Relaxed surfaces of Ca4Ba3Br2H12 (P-6)

Miller indices refer to the conventional cell with roughly a = 10.1 Å, c = 3.9 Å. A slab's termination, or an adsorbate's site, needn't be the most stable one. Unless it was free, the lattice is the bulk crystal's, which may come from another functional.

A (10-10) slab (6 Ba, 4 Br, 8 Ca and 24 H atoms), relaxed in r2SCAN with the first 19 atoms held:
42
Lattice="3.9357 0 0 0 10.0691 0 0 0 32.0636" pbc="T T F"
H 1.968 9.146 12.436
Ca 1.968 1.596 12.761
H 0 3.028 12.904
H 0 7.006 12.964
H 1.968 5.158 13.543
Ca 1.968 7.598 14.276
Br 0 0 14.692
H 1.968 2.416 15.021
Ba 0 4.038 15.219
H 0 6.747 15.443
H 1.968 8.576 16.62
Ca 1.968 0.875 17.041
H 0 2.312 17.194
Br 1.968 5.035 17.599
Ba 0 7.594 17.926
H 0 0.035 18.209
H 1.968 1.46 19.52
Ba 0 3.472 19.652
H 1.968 8.486 19.734
H 1.968 3.726 8.011
H 0 7.006 8.556
Br 1.968 9.96 8.588
Ca 1.968 5.805 8.789
Ba 0 2.415 9.16
H 0 4.882 9.703
Ba 0 8.555 10.841
H 1.968 3.362 10.978
H 1.968 6.473 10.962
H 0 1.027 11.427
Ca 0 5.018 11.887
H 0 6.066 20.189
Ca 0 10.047 20.484
H 1.968 4.054 21.112
Ca 1.968 6.58 21.57
H 0 1.929 21.664
H 0 8.123 21.713
H 1.968 0.149 22.352
Ca 1.968 2.543 22.907
Br 0 4.947 23.408
H 1.968 7.739 23.585
Ba 0 9.129 23.966
H 0 1.64 24.208

A (11-21) slab (12 Ba, 8 Br, 16 Ca and 48 H atoms), relaxed in r2SCAN with the first 32 atoms held:
84
Lattice="10.8109 0 0 -3.2563 10.3089 0 0 0 28.7859" pbc="T T F"
Br 7.555 0.474 12.215
H 4.734 2.575 12.193
Ca 2.866 3.91 12.215
Ca 2.767 7.989 12.186
H 9.131 3.181 12.277
Ca -0.238 1.324 12.782
Ba -0.368 5.307 12.828
H 5.057 5.233 12.866
Ca 6.784 3.395 13.226
Ba 6.604 7.567 13.177
H 1.029 3.296 13.45
Ba 3.793 0.812 13.74
H 2.222 6.005 13.689
Br -1.107 8.324 13.765
H 8.046 5.377 13.892
H 4.266 7.815 14.101
H 2.145 9.116 14.261
H 6.405 9.84 14.334
H 1.271 1.149 14.693
H 6.021 1.642 14.685
H 3.467 3.426 14.74
Br 8.987 2.429 15.316
H 6.167 4.53 15.294
Ca 4.298 5.865 15.316
Ca 4.2 9.944 15.287
H -0.247 5.136 15.378
Ca 1.194 3.279 15.883
Ba 1.065 7.262 15.929
H 6.49 7.188 15.967
Ca 8.217 5.351 16.327
Ba -2.774 9.522 16.278
H 2.462 5.251 16.551
H 3.228 5.545 8.049
H 0.399 3.816 8.469
H 6.107 7.929 8.681
H 0.662 0.067 8.938
H 7.657 1.069 9.15
Br 2.393 8.601 9.134
H 3.463 0.961 9.342
Ca 1.609 5.569 9.408
Ca 1.537 2.114 9.543
Ba 8.892 3.258 9.615
Ba 5.098 5.837 9.626
Ca 6.048 9.747 9.796
H 3.098 3.718 9.996
Ca 5.496 1.231 10.203
Ba -0.763 9.093 10.351
H 10.302 1.51 10.545
H 6.441 3.388 10.452
Br 8.335 6.289 10.473
H 0.825 3.977 10.941
H 2.983 5.929 11.14
H 0.694 7.026 11.211
H 4.952 7.904 11.251
H 7.47 9.526 11.659
H 1.306 9.923 11.678
H 2.005 1.391 11.762
Ba 5.275 2.793 17
H -1.387 7.299 16.961
H 3.554 7.729 17.031
H 5.674 9.64 16.987
Br 3.539 0.015 17.13
H 6.759 0.647 17.415
H 0.312 1.501 17.529
H 4.853 5.449 17.638
H 7.679 3.399 17.999
H 2.729 3.204 18.082
Ca 8.855 1.243 18.182
Ca 5.663 7.697 18.276
Br -0.093 4.612 18.581
Ca 2.797 5.549 18.612
H 7.593 6.241 18.609
H 1.226 7.329 18.658
H -2.811 9.206 18.894
Ca -1.163 7.534 19.261
Ba 2.496 9.409 19.412
H 5.017 9.67 19.378
Ba 1.658 1.308 19.642
H 3.941 7.097 19.735
H 9.635 2.05 20.166
H -0.189 9.437 20.209
Br 5.137 2.334 20.397
Ba 8.018 4.218 20.356
H -1.753 6.354 21.017

A (10-11) slab (9 Ba, 6 Br, 12 Ca and 36 H atoms), relaxed in r2SCAN with the first 24 atoms held:
63
Lattice="10.0691 0 0 5.0346 9.5671 0 0 0 27.3104" pbc="T T F"
H 13.391 9.471 11.516
H 5.958 3.455 12.072
Ca 3.438 3.159 12.206
H 7.757 7.876 12.236
H 9.945 2.446 12.527
Ba 12.545 7.208 12.537
H 10.034 6.95 12.653
Ca 7.506 1.778 12.829
H 2.619 1.099 13.136
Ba 6.597 5.636 13.247
H 4.024 5.173 13.456
Ca 10.069 4.857 13.598
H 11.562 9.208 13.793
Ca 9.194 8.825 13.966
H 8.098 3.783 14.083
H 12.075 3.838 14.058
Br 5.035 8.316 14.196
Br 5.035 2.208 14.794
Ba 0.996 1.728 15.011
H 8.609 6.565 14.986
H 8.357 1.523 15.103
H 11.653 6.37 15.075
H 5.958 5.074 15.659
Ca 3.438 4.778 15.793
H 12.741 8.091 7.915
H 1.795 3.124 8.288
H 5.782 1.743 8.357
Ba 12.36 5.682 8.702
Ca 3.403 1.605 8.944
H 9.641 5.257 9.071
H 9.746 1.082 9.3
Ca 7.56 0.189 9.386
H 7.949 8.909 9.383
Ba 6.528 3.967 9.578
H 4.026 3.62 9.812
Ca 10.148 3.193 10.224
H 11.412 7.524 10.157
Br 5.002 6.679 10.273
H 7.98 2.282 10.524
Ca 9.201 7.18 10.581
H 2.089 2.13 10.659
Br 5.082 0.607 11.216
H 11.637 4.786 11.314
H 8.515 4.982 11.389
Ba 6.038 9.543 11.357
H 7.762 9.383 15.74
H 9.922 4.084 15.759
H 10.216 8.533 16.002
Ba 12.66 8.892 16.262
Ca 7.402 3.335 16.358
H 3.999 6.811 16.633
H 2.685 2.687 16.762
Ca 9.977 6.251 16.768
Ca 4.225 0.613 17.347
Ba 6.466 7.094 17.257
H 6.475 1.344 17.395
H 8.174 5.118 17.518
H 11.826 5.289 17.599
H 8.95 7.894 18.043
Br 10.118 0.685 18.063
Br 4.983 4.287 18.522
Ba 1.978 3.219 19.071
H 3.319 1.251 19.183

A (12-31) slab (15 Ba, 10 Br, 20 Ca and 60 H atoms), relaxed in r2SCAN with the first 32 atoms held:
105
Lattice="10.8109 0 0 -1.8235 12.6499 0 0 0 27.6964" pbc="T T F"
Ca 6.784 5.06 11.823
Ca -0.238 2.943 11.9
H 8.046 7.144 11.983
H 1.029 5.019 12.065
Ca 4.2 11.914 12.216
Ba 3.793 2.681 12.954
Ca 4.298 7.967 13.243
H 3.467 5.46 13.284
Ba 8.037 11.747 13.28
H 6.167 6.667 13.55
H -0.247 7.275 13.482
Ba 1.065 9.471 13.496
H 6.49 9.409 13.55
H 6.021 3.718 13.666
Br 0.326 12.626 13.664
H 9.661 1.585 13.844
H 1.271 3.241 13.796
H 5.402 0.865 13.951
Br 8.987 4.635 14.085
H 5.699 12.214 14.115
H 3.655 10.359 14.159
Ca 1.194 5.598 14.427
Ca 8.217 7.715 14.35
H -1.332 9.8 14.509
H 2.462 7.674 14.592
Ca 7.456 1.919 14.743
Ba 5.226 5.337 15.481
Ba 0.482 1.753 15.807
H 4.9 8.116 15.81
Ca 5.731 10.622 15.77
H 1.185 9.931 16.009
Ba 2.498 12.127 16.022
Ba -0.905 10.09 7.832
Br 8.046 7.287 7.882
Ba 4.819 6.24 8.163
H 0.726 0.431 8.275
H 7.719 1.818 8.303
Ba 8.804 4.067 8.312
H 3.479 1.67 8.626
H 4.638 8.623 8.732
H 1.252 10.736 8.712
H 7.68 10.885 8.714
Ca 1.587 2.826 8.764
H 3.25 4.354 8.808
H 6.365 4.289 8.899
H 0.42 4.761 8.877
H 0.529 8.345 8.915
Br 4.264 11.884 9.123
Ca 5.512 2.186 9.442
H 2.816 6.91 9.362
Ca 9.129 0.322 9.539
H 10.251 2.456 9.546
Ca 2.669 9.189 9.801
Ba 0.711 12.58 10.363
Ba 6.543 9.137 10.46
H 8.863 4.723 10.71
H 5.181 6.608 10.806
Ba -0.405 6.797 10.84
H 1.962 2.742 10.931
H 4.839 3.962 11.001
Ca 2.976 5.432 10.953
Br -1.142 9.963 11.038
H 10.709 0.64 11.229
H 4.645 1.03 11.222
H 6.442 11.582 11.287
Br 7.591 2.02 11.53
H 4.305 9.491 11.544
H 2.175 10.817 11.475
H 2.241 7.67 11.717
H 7.885 12.033 16.021
H 7.589 9.297 16.088
H 7.392 6.463 16.179
Br 3.612 2.611 16.289
H 2.716 5.843 16.296
H 0.309 4.236 16.442
Br -0.354 7.348 16.377
H 8.944 2.088 16.491
H 6.806 3.465 16.51
H 6.821 0.284 16.787
H 3.829 10.307 16.948
Ca -1.251 10.382 16.908
H 0.09 12.381 16.88
Ca 2.702 8.198 17.009
Ca 8.904 4.445 17.504
H 6.221 10.796 18.024
Ca 8.896 0.459 18.169
Ba 6.695 8.032 18.155
H 0.632 1.99 18.388
H 4.45 0.037 18.542
Ba 1.964 4.426 18.512
H 9.037 12.016 18.604
H 1.706 7.023 18.743
H 9.013 9.032 18.652
Ba 5.789 2.248 18.795
H 4.25 8.773 18.834
H 8.315 2.646 18.882
Br 5.054 5.364 18.938
H 8.417 6.323 18.864
Ca 2.075 0.358 19.013
Ca 4.137 10.973 19.004
H -0.325 5.151 19.092
Ca -0.44 7.362 19.191
Br 1.136 10.147 19.408
H 7.132 0.124 19.662
H 3.181 2.218 19.702

A (0001) slab (18 Ba, 12 Br, 24 Ca and 72 H atoms), relaxed in r2SCAN with the first 62 atoms held:
126
Lattice="10.0691 0 0 0 17.4402 0 0 0 27.6071" pbc="T T F"
H 1.583 0.771 11.836
H 8.609 0.986 11.836
Br 5.035 2.907 11.836
Ca 9.194 3.465 11.836
H 1.493 3.886 11.836
H 7.653 5.485 11.836
Ca 2.471 6.23 11.836
H 4.911 6.963 11.836
Ca 8.473 7.745 11.836
H 0.923 8.07 11.836
H 6.618 9.491 11.836
H 3.575 9.706 11.836
Br 0 11.627 11.836
Ca 4.16 12.185 11.836
H 6.527 12.606 11.836
H 2.619 14.205 11.836
Ca 7.506 14.95 11.836
H 9.945 15.683 11.836
Ca 3.438 16.465 11.836
H 5.958 16.79 11.836
Ca 0 0 13.804
H 4.024 0.346 13.804
Ba 6.597 0.854 13.804
H 10.034 2.296 13.804
Ba 2.476 2.58 13.804
H 7.757 3.312 13.804
H 3.322 5.062 13.804
Ba 6.031 5.286 13.804
Br 0 5.813 13.804
H 3.063 7.542 13.804
H 7.041 7.602 13.804
Ca 5.035 8.72 13.804
H 9.058 9.066 13.804
Ba 1.563 9.574 13.804
H 5 11.017 13.804
Ba 7.51 11.3 13.804
H 2.723 12.032 13.804
H 8.357 13.782 13.804
Ba 0.996 14.007 13.804
Br 5.035 14.533 13.804
H 2.006 16.322 13.804
H 8.098 16.262 13.804
H 1.583 0.771 15.771
H 8.609 0.986 15.771
Br 5.035 2.907 15.771
Ca 9.194 3.465 15.771
H 1.493 3.886 15.771
H 7.653 5.485 15.771
Ca 2.471 6.23 15.771
H 4.911 6.963 15.771
Ca 8.473 7.745 15.771
H 0.923 8.07 15.771
H 6.618 9.491 15.771
H 3.575 9.706 15.771
Br 0 11.627 15.771
Ca 4.16 12.185 15.771
H 6.527 12.606 15.771
H 2.619 14.205 15.771
Ca 7.506 14.95 15.771
H 9.945 15.683 15.771
Ca 3.438 16.465 15.771
H 5.958 16.79 15.771
Br 0.08 11.654 7.552
H 3.092 14.179 7.623
H 6.103 16.57 7.676
H 6.484 13.005 7.76
Ca 3.889 16.189 8.061
H 5.93 10.128 8.242
Ca 4.419 11.821 8.212
Ca 7.623 14.904 8.249
H 9.772 15.854 8.311
H 3.527 9.835 8.406
H 4.081 0.911 8.878
H 9.926 1.879 9.648
Ba 1.402 9.349 9.632
Ba 1.154 13.852 9.59
Ba 2.252 2.917 9.669
Br 0.133 5.584 9.684
Ba 7.65 11.233 9.681
H 2.253 16.392 9.736
Ba 6.679 1.013 9.752
Ba 6.054 5.399 9.845
H 2.837 12.001 9.898
H 3.208 7.559 10.012
H 6.833 7.661 10.02
H 8.47 13.841 9.97
Br 5.095 14.611 10.016
H 7.951 16.357 10.006
H 7.563 3.326 10.097
H 3.544 4.94 10.104
Ca 4.978 8.973 10.097
H 9.025 9.147 10.211
H 5.167 11.231 10.166
Ca 0.008 17.206 10.238
H 3.991 0.426 17.396
H 0.133 2.511 17.441
Ca 5.042 8.486 17.369
Ca 10.012 0.253 17.511
H 2.528 12.046 17.51
H 8.579 13.66 17.503
H 3.435 5.121 17.637
Br 0.061 5.891 17.591
H 2.916 7.637 17.601
H 8.242 16.279 17.595
H 1.798 16.381 17.587
H 7.871 3.28 17.709
Ba 1.02 14.119 17.762
Ba 2.615 2.513 17.926
H 7.287 7.672 17.871
Ba 1.645 9.733 17.855
Ba 7.286 11.637 17.938
Br 5.168 14.305 17.923
Ba 6.437 0.629 17.975
Ba 6.188 5.132 18.017
H 4.891 10.6 17.959
H 9.115 9.631 18.729
H 8.562 1.115 19.201
H 4.737 7.134 19.297
H 0.895 1.408 19.365
Ca 9.454 3.101 19.395
Ca 2.588 6.183 19.358
Ca 8.923 7.469 19.546
H 1.45 4.285 19.847
H 1.068 7.85 19.932
H 8.126 5.459 19.984
Br 5.114 2.934 20.055
